Relaxed structures: La2GeMoO8

One point defect at a time was put into La2GeMoO8: O vacancy (next to 1 Mo); O vacancy (next to 1 Ge); La vacancy (site 2 of 2). The perfect cell has 24 atoms. Its lattice was held, and the atoms relaxed.

A neutral O vacancy (next to 1 Mo) in La2GeMoO8 (I-4), 24-atom cell, relaxed in r2SCAN:
23
Lattice="-2.646 2.646 5.8497 2.646 -2.646 5.8497 5.2921 5.2921 0" pbc="T T T"
O 4.547 3.913 1.96
O 0.429 1.341 2.269
La 2.546 0.085 2.869
La 2.699 5.287 2.906
O 6.648 3.38 3.805
O 4.017 1.849 3.879
O 1.449 3.43 3.92
O 4.073 4.556 4.775
O 1.355 0.753 4.953
Ge -0.006 0.019 5.833
Ge 0.078 5.272 5.786
La 2.618 -2.581 5.857
La 2.676 2.626 5.868
O 4.497 1.214 6.694
O -0.832 1.315 6.737
O 5.979 3.975 6.772
O 0.774 4.044 6.863
O 3.396 3.969 7.847
O 1.766 1.326 7.887
Mo 2.648 5.275 8.775
Mo 2.565 0.191 8.989
O 1.613 1.626 10.577
O 3.995 3.462 10.709

A neutral O vacancy (next to 1 Mo) in La2GeMoO8 (I-4), 24-atom cell, relaxed in PBEsol:
23
Lattice="-2.6327 2.6327 5.7954 2.6327 -2.6327 5.7954 5.2654 5.2654 0" pbc="T T T"
O 4.505 3.895 1.929
O 0.43 1.336 2.256
La 2.531 0.075 2.843
La 2.689 5.27 2.871
O 6.61 3.376 3.778
O 3.989 1.812 3.857
O 1.438 3.439 3.9
O 4.046 4.505 4.717
O 1.355 0.77 4.893
Ge 0.086 5.247 5.733
La 2.604 -2.573 5.799
Ge -0.008 0.02 5.773
La 2.667 2.617 5.813
O 4.466 1.216 6.644
O -0.842 1.318 6.683
O 5.967 3.948 6.712
O 0.788 4.017 6.818
O 1.746 1.313 7.8
O 3.395 3.95 7.764
Mo 2.624 5.247 8.696
Mo 2.548 0.199 8.918
O 1.606 1.584 10.469
O 3.988 3.46 10.596

A neutral O vacancy (next to 1 Mo) in La2GeMoO8 (I-4), 24-atom cell, relaxed in r2SCAN+rVV10:
23
Lattice="-2.6377 2.6377 5.8233 2.6377 -2.6377 5.8233 5.2753 5.2753 0" pbc="T T T"
O 4.525 3.896 1.945
O 0.43 1.324 2.253
La 2.542 0.085 2.86
La 2.692 5.275 2.889
O 6.631 3.379 3.795
O 4.003 1.837 3.872
O 1.442 3.422 3.902
O 4.065 4.529 4.748
O 1.348 0.759 4.926
La 2.618 -2.571 5.83
Ge -0.006 0.018 5.807
La 2.667 2.623 5.844
Ge 0.077 5.26 5.759
O 4.48 1.211 6.676
O -0.835 1.306 6.713
O 5.966 3.963 6.745
O 0.773 4.031 6.832
O 1.756 1.313 7.841
O 3.388 3.959 7.811
Mo 2.639 5.262 8.743
Mo 2.555 0.183 8.945
O 1.605 1.625 10.521
O 3.98 3.459 10.655

A neutral O vacancy (next to 1 Ge) in La2GeMoO8 (I-4), 24-atom cell, relaxed in r2SCAN:
23
Lattice="-2.646 2.646 5.8497 2.646 -2.646 5.8497 5.2921 5.2921 0" pbc="T T T"
O 0.726 1.275 1.92
O 4.502 4.032 2.01
La 2.525 -0.028 2.843
O -1.174 2.168 3.743
O 6.502 3.262 3.707
O 4.001 1.788 3.929
O 1.348 3.397 3.88
O 1.419 0.656 4.919
O 4.026 4.554 4.856
Ge 0.029 -0.001 5.818
La 2.679 2.667 5.88
Ge -0.094 5.144 5.898
O -0.758 1.336 6.698
O 6.051 3.993 6.793
O 4.29 1.114 7.077
O 0.998 4.202 7.128
O 3.465 3.929 7.823
O 1.839 1.493 7.86
Mo 2.808 0.145 8.561
Mo 2.487 5.19 8.638
La 5.331 2.739 8.832
O 3.947 3.417 10.921
La 5.175 5.203 11.654

A neutral O vacancy (next to 1 Ge) in La2GeMoO8 (I-4), 24-atom cell, relaxed in PBEsol:
23
Lattice="-2.6327 2.6327 5.7954 2.6327 -2.6327 5.7954 5.2654 5.2654 0" pbc="T T T"
O 0.746 1.268 1.88
O 4.458 4.011 1.978
La 2.505 -0.03 2.819
La 2.674 5.363 2.962
O -1.163 2.156 3.702
O 6.467 3.258 3.673
O 3.981 1.747 3.913
O 1.329 3.406 3.878
O 3.999 4.508 4.8
O 1.433 0.654 4.875
Ge 0.028 -0.006 5.765
La 2.662 2.652 5.829
Ge -0.087 5.108 5.836
O -0.771 1.343 6.63
O 6.031 3.953 6.736
O 4.228 1.104 7.042
O 1.02 4.182 7.079
O 3.465 3.91 7.741
O 1.8 1.498 7.78
Mo 2.813 0.162 8.462
Mo 2.463 5.156 8.556
O 3.939 3.409 10.805
La 5.155 5.184 11.539

A neutral O vacancy (next to 1 Ge) in La2GeMoO8 (I-4), 24-atom cell, relaxed in r2SCAN+rVV10:
23
Lattice="-2.6377 2.6377 5.8233 2.6377 -2.6377 5.8233 5.2753 5.2753 0" pbc="T T T"
O 0.73 1.264 1.907
O 4.486 4.02 1.997
La 2.521 -0.03 2.841
O -1.172 2.153 3.731
O 6.487 3.257 3.696
O 3.986 1.775 3.918
O 1.344 3.389 3.867
O 4.019 4.529 4.829
O 1.415 0.66 4.898
Ge 0.028 0 5.794
La 2.666 2.661 5.852
Ge -0.1 5.122 5.864
O -0.762 1.334 6.668
O 6.04 3.985 6.771
O 4.272 1.105 7.045
O 0.998 4.196 7.1
O 1.827 1.488 7.821
O 3.46 3.923 7.779
Mo 2.801 0.142 8.519
Mo 2.478 5.174 8.602
La 5.313 2.732 8.794
O 3.925 3.405 10.858
La 5.165 5.193 11.597

A neutral La vacancy (site 2 of 2) in La2GeMoO8 (I-4), 24-atom cell, spin-polarized, relaxed in r2SCAN:
23
Lattice="-2.646 2.646 5.8497 2.646 -2.646 5.8497 5.2921 5.2921 0" pbc="T T T"
O 4.525 3.888 1.952
O 0.587 1.4 2.052
Mo 5.292 2.646 3.007
Mo 0 2.646 3.114
O -1.487 1.899 3.846
O 1.487 3.393 3.846
O 4.083 1.822 3.968
O 6.501 3.47 3.968
O 3.92 4.395 4.811
O 0.891 1.042 4.976
Ge 5.166 5.148 5.76
La 2.728 -2.552 5.856
La 2.565 2.552 5.856
O 4.57 1.369 6.691
O 6.014 3.923 6.691
O -0.839 1.144 6.761
O 0.839 4.148 6.761
O 3.413 4.05 7.802
O 2.059 1.246 7.902
La 5.292 2.646 8.749
O 4.018 3.544 10.66
O 1.755 1.604 10.826
Ge 2.772 2.79 11.61

A neutral La vacancy (site 2 of 2) in La2GeMoO8 (I-4), 24-atom cell, spin-polarized, relaxed in PBEsol:
23
Lattice="-2.6327 2.6327 5.7954 2.6327 -2.6327 5.7954 5.2654 5.2654 0" pbc="T T T"
La 0.082 0.088 0.018
O 4.485 3.872 1.917
O 0.595 1.387 2.048
Mo 5.265 2.633 2.971
Mo 0 2.633 3.114
O -1.507 1.882 3.814
O 1.507 3.383 3.814
O 4.061 1.796 3.933
O 6.47 3.469 3.933
O 3.908 4.345 4.733
O 0.848 1.083 4.912
Ge 5.13 5.121 5.723
La 2.551 2.544 5.813
O 4.514 1.356 6.637
O 6.017 3.91 6.637
O -0.892 1.125 6.71
O 0.892 4.14 6.71
O 3.413 4.026 7.713
O 2.038 1.246 7.844
La 5.265 2.633 8.649
O 3.99 3.553 10.528
O 1.785 1.55 10.708
Ge 2.768 2.777 11.518

A neutral La vacancy (site 2 of 2) in La2GeMoO8 (I-4), 24-atom cell, spin-polarized, relaxed in r2SCAN+rVV10:
23
Lattice="-2.6377 2.6377 5.8233 2.6377 -2.6377 5.8233 5.2753 5.2753 0" pbc="T T T"
La 0.083 0.087 0.01
O 4.505 3.865 1.941
O 0.591 1.395 2.044
Mo 5.275 2.638 3.011
Mo 0 2.638 3.109
O -1.49 1.887 3.829
O 1.49 3.389 3.829
O 4.067 1.793 3.958
O 6.484 3.482 3.958
O 3.916 4.368 4.778
O 0.881 1.054 4.938
Ge 5.15 5.136 5.723
La 2.555 2.551 5.834
O -0.827 1.14 6.744
O 4.55 1.362 6.661
O 6.001 3.913 6.661
O 0.827 4.135 6.744
O 3.408 4.048 7.764
O 2.047 1.243 7.868
La 5.275 2.638 8.711
O 3.997 3.545 10.601
O 1.756 1.584 10.761
Ge 2.763 2.777 11.547
